Relaxed structures: MgRh3In2

In MgRh3In2, one In atom in 12 was replaced by Zn or Pb. All runs used one cell of 36 atoms, in which the atoms and the lattice relaxed.

MgRh3In2 (P-3m1), relaxed in r2SCAN+rVV10+SOC:
{"group": "P-3m1", "cell": {"a": 4.466, "c": 5.452}, "sites": [["In", "2d", "1/3", "2/3", 0.3224], ["Mg", "1a", 0, 0, 0], ["Rh", "1b", 0, 0, 0.5], ["Rh", "2d", "1/3", "2/3", 0.8278]]}

MgRh3In2 (P-3m1), relaxed in HSE06:
{"group": "P-3m1", "cell": {"a": 4.475, "c": 5.458}, "sites": [["In", "2d", "1/3", "2/3", 0.6775], ["Mg", "1a", 0, 0, 0], ["Rh", "1b", 0, 0, 0.5], ["Rh", "2d", "1/3", "2/3", 0.1719]]}

MgRh3In2 (P-3m1), relaxed in HISS:
{"group": "P-3m1", "cell": {"a": 4.456, "c": 5.438}, "sites": [["In", "2d", "1/3", "2/3", 0.6767], ["Mg", "1a", 0, 0, 0], ["Rh", "1b", 0, 0, 0.5], ["Rh", "2d", "1/3", "2/3", 0.1713]]}

Zn substituting for In in MgRh3In2 (P-3m1), 1 in 12, relaxed in r2SCAN:
{"group": "P31m", "cell": {"a": 7.737, "c": 10.899}, "sites": [["In", "1a", 0, 0, 0.1613], ["In", "2b", "1/3", "2/3", 0.161], ["In", "2b", "1/3", "2/3", 0.6607], ["In", "3c", 0, 0.667, 0.8371], ["In", "3c", 0, 0.6681, 0.3399], ["Mg", "3c", 0, 0.3326, 0.9989], ["Mg", "3c", 0, 0.3331, 0.5021], ["Rh", "1a", 0, 0, 0.4197], ["Rh", "1a", 0, 0, 0.9103], ["Rh", "2b", "1/3", "2/3", 0.4137], ["Rh", "2b", "1/3", "2/3", 0.9136], ["Rh", "3c", 0, 0.3289, 0.7486], ["Rh", "3c", 0, 0.3338, 0.2503], ["Rh", "3c", 0, 0.6665, 0.0857], ["Rh", "3c", 0, 0.6737, 0.5875], ["Zn", "1a", 0, 0, 0.6612]]}

Zn substituting for In in MgRh3In2 (P-3m1), 1 in 12, relaxed in PBEsol:
{"group": "P31m", "cell": {"a": 7.705, "c": 10.855}, "sites": [["In", "1a", 0, 0, 0.1613], ["In", "2b", "1/3", "2/3", 0.1609], ["In", "2b", "1/3", "2/3", 0.6606], ["In", "3c", 0, 0.3317, 0.34], ["In", "3c", 0, 0.3333, 0.8372], ["Mg", "3c", 0, 0.6665, 0.5019], ["Mg", "3c", 0, 0.6675, 0.9989], ["Rh", "1a", 0, 0, 0.4196], ["Rh", "1a", 0, 0, 0.9098], ["Rh", "2b", "1/3", "2/3", 0.4132], ["Rh", "2b", "1/3", "2/3", 0.9133], ["Rh", "3c", 0, 0.3259, 0.5879], ["Rh", "3c", 0, 0.3335, 0.0861], ["Rh", "3c", 0, 0.6661, 0.2503], ["Rh", "3c", 0, 0.6713, 0.7485], ["Zn", "1a", 0, 0, 0.6614]]}

Zn substituting for In in MgRh3In2 (P-3m1), 1 in 12, relaxed in r2SCAN+rVV10+SOC:
{"group": "P31m", "cell": {"a": 7.708, "c": 10.858}, "sites": [["In", "1a", 0, 0, 0.1614], ["In", "2b", "1/3", "2/3", 0.1611], ["In", "2b", "1/3", "2/3", 0.6608], ["In", "3c", 0, 0.3318, 0.3398], ["In", "3c", 0, 0.3331, 0.837], ["Mg", "3c", 0, 0.6667, 0.502], ["Mg", "3c", 0, 0.6675, 0.9989], ["Rh", "1a", 0, 0, 0.4198], ["Rh", "1a", 0, 0, 0.9103], ["Rh", "2b", "1/3", "2/3", 0.4137], ["Rh", "2b", "1/3", "2/3", 0.9137], ["Rh", "3c", 0, 0.3263, 0.5874], ["Rh", "3c", 0, 0.3335, 0.0856], ["Rh", "3c", 0, 0.6661, 0.2503], ["Rh", "3c", 0, 0.6711, 0.7486], ["Zn", "1a", 0, 0, 0.6615]]}

Zn substituting for In in MgRh3In2 (P-3m1), 1 in 12, relaxed in HSE06:
{"group": "P31m", "cell": {"a": 7.725, "c": 10.875}, "sites": [["In", "1a", 0, 0, 0.1615], ["In", "2b", "1/3", "2/3", 0.1612], ["In", "2b", "1/3", "2/3", 0.661], ["In", "3c", 0, 0.3322, 0.3396], ["In", "3c", 0, 0.3322, 0.8367], ["Mg", "3c", 0, 0.6671, 0.9989], ["Mg", "3c", 0, 0.6678, 0.5022], ["Rh", "1a", 0, 0, 0.4186], ["Rh", "1a", 0, 0, 0.9116], ["Rh", "2b", "1/3", "2/3", 0.414], ["Rh", "2b", "1/3", "2/3", 0.9138], ["Rh", "3c", 0, 0.328, 0.5869], ["Rh", "3c", 0, 0.3334, 0.0854], ["Rh", "3c", 0, 0.6662, 0.2503], ["Rh", "3c", 0, 0.6698, 0.749], ["Zn", "1a", 0, 0, 0.6614]]}

Zn substituting for In in MgRh3In2 (P-3m1), 1 in 12, relaxed in HISS:
{"group": "P31m", "cell": {"a": 7.695, "c": 10.831}, "sites": [["In", "1a", 0, 0, 0.8382], ["In", "2b", "1/3", "2/3", 0.3386], ["In", "2b", "1/3", "2/3", 0.8384], ["In", "3c", 0, 0.3321, 0.1636], ["In", "3c", 0, 0.3323, 0.6608], ["Mg", "3c", 0, 0.6671, 0.001], ["Mg", "3c", 0, 0.6681, 0.4978], ["Rh", "1a", 0, 0, 0.0881], ["Rh", "1a", 0, 0, 0.5814], ["Rh", "2b", "1/3", "2/3", 0.0859], ["Rh", "2b", "1/3", "2/3", 0.5857], ["Rh", "3c", 0, 0.3284, 0.4135], ["Rh", "3c", 0, 0.3334, 0.9149], ["Rh", "3c", 0, 0.6663, 0.7497], ["Rh", "3c", 0, 0.6696, 0.251], ["Zn", "1a", 0, 0, 0.3383]]}

Pb substituting for In in MgRh3In2 (P-3m1), 1 in 12, relaxed in r2SCAN:
{"group": "P31m", "cell": {"a": 7.777, "c": 10.972}, "sites": [["In", "1a", 0, 0, 0.1601], ["In", "2b", "1/3", "2/3", 0.1614], ["In", "2b", "1/3", "2/3", 0.6615], ["In", "3c", 0, 0.3337, 0.3385], ["In", "3c", 0, 0.3364, 0.8409], ["Mg", "3c", 0, 0.664, 0.498], ["Mg", "3c", 0, 0.6673, 0.0007], ["Pb", "1a", 0, 0, 0.6593], ["Rh", "1a", 0, 0, 0.4121], ["Rh", "1a", 0, 0, 0.9125], ["Rh", "2b", "1/3", "2/3", 0.4141], ["Rh", "2b", "1/3", "2/3", 0.9143], ["Rh", "3c", 0, 0.3336, 0.0867], ["Rh", "3c", 0, 0.3345, 0.5863], ["Rh", "3c", 0, 0.6671, 0.2499], ["Rh", "3c", 0, 0.6672, 0.7501]]}

Pb substituting for In in MgRh3In2 (P-3m1), 1 in 12, relaxed in PBEsol:
{"group": "P31m", "cell": {"a": 7.745, "c": 10.923}, "sites": [["In", "1a", 0, 0, 0.1601], ["In", "2b", "1/3", "2/3", 0.1613], ["In", "2b", "1/3", "2/3", 0.6614], ["In", "3c", 0, 0.3338, 0.3386], ["In", "3c", 0, 0.3361, 0.8409], ["Mg", "3c", 0, 0.6642, 0.4981], ["Mg", "3c", 0, 0.6672, 0.0006], ["Pb", "1a", 0, 0, 0.6594], ["Rh", "1a", 0, 0, 0.4117], ["Rh", "1a", 0, 0, 0.9122], ["Rh", "2b", "1/3", "2/3", 0.4137], ["Rh", "2b", "1/3", "2/3", 0.9138], ["Rh", "3c", 0, 0.3336, 0.0871], ["Rh", "3c", 0, 0.3345, 0.5867], ["Rh", "3c", 0, 0.6671, 0.7501], ["Rh", "3c", 0, 0.6671, 0.2499]]}

Pb substituting for In in MgRh3In2 (P-3m1), 1 in 12, relaxed in r2SCAN+rVV10+SOC:
{"group": "P31m", "cell": {"a": 7.747, "c": 10.928}, "sites": [["In", "1a", 0, 0, 0.1602], ["In", "2b", "1/3", "2/3", 0.1615], ["In", "2b", "1/3", "2/3", 0.6616], ["In", "3c", 0, 0.3338, 0.3384], ["In", "3c", 0, 0.3365, 0.8407], ["Mg", "3c", 0, 0.6641, 0.4981], ["Mg", "3c", 0, 0.6674, 0.0006], ["Pb", "1a", 0, 0, 0.6593], ["Rh", "1a", 0, 0, 0.4122], ["Rh", "1a", 0, 0, 0.9123], ["Rh", "2b", "1/3", "2/3", 0.4142], ["Rh", "2b", "1/3", "2/3", 0.9144], ["Rh", "3c", 0, 0.3336, 0.0866], ["Rh", "3c", 0, 0.3343, 0.5863], ["Rh", "3c", 0, 0.6671, 0.2499], ["Rh", "3c", 0, 0.6674, 0.7501]]}

Pb substituting for In in MgRh3In2 (P-3m1), 1 in 12, relaxed in HSE06:
{"group": "P31m", "cell": {"a": 7.76, "c": 10.943}, "sites": [["In", "1a", 0, 0, 0.8396], ["In", "2b", "1/3", "2/3", 0.3385], ["In", "2b", "1/3", "2/3", 0.8385], ["In", "3c", 0, 0.3336, 0.6617], ["In", "3c", 0, 0.3366, 0.1593], ["Mg", "3c", 0, 0.6637, 0.5019], ["Mg", "3c", 0, 0.6673, 0.9993], ["Pb", "1a", 0, 0, 0.3402], ["Rh", "1a", 0, 0, 0.0876], ["Rh", "1a", 0, 0, 0.5869], ["Rh", "2b", "1/3", "2/3", 0.0856], ["Rh", "2b", "1/3", "2/3", 0.5856], ["Rh", "3c", 0, 0.3336, 0.9136], ["Rh", "3c", 0, 0.3338, 0.4138], ["Rh", "3c", 0, 0.667, 0.75], ["Rh", "3c", 0, 0.6676, 0.2501]]}

Pb substituting for In in MgRh3In2 (P-3m1), 1 in 12, relaxed in HISS:
{"group": "P31m", "cell": {"a": 7.728, "c": 10.9}, "sites": [["In", "1a", 0, 0, 0.8391], ["In", "2b", "1/3", "2/3", 0.3381], ["In", "2b", "1/3", "2/3", 0.8381], ["In", "3c", 0, 0.6633, 0.1597], ["In", "3c", 0, 0.6664, 0.6621], ["Mg", "3c", 0, 0.3326, 0.9993], ["Mg", "3c", 0, 0.3363, 0.5019], ["Pb", "1a", 0, 0, 0.3398], ["Rh", "1a", 0, 0, 0.0873], ["Rh", "1a", 0, 0, 0.5866], ["Rh", "2b", "1/3", "2/3", 0.0854], ["Rh", "2b", "1/3", "2/3", 0.5854], ["Rh", "3c", 0, 0.3324, 0.2501], ["Rh", "3c", 0, 0.333, 0.75], ["Rh", "3c", 0, 0.6663, 0.4141], ["Rh", "3c", 0, 0.6664, 0.9139]]}
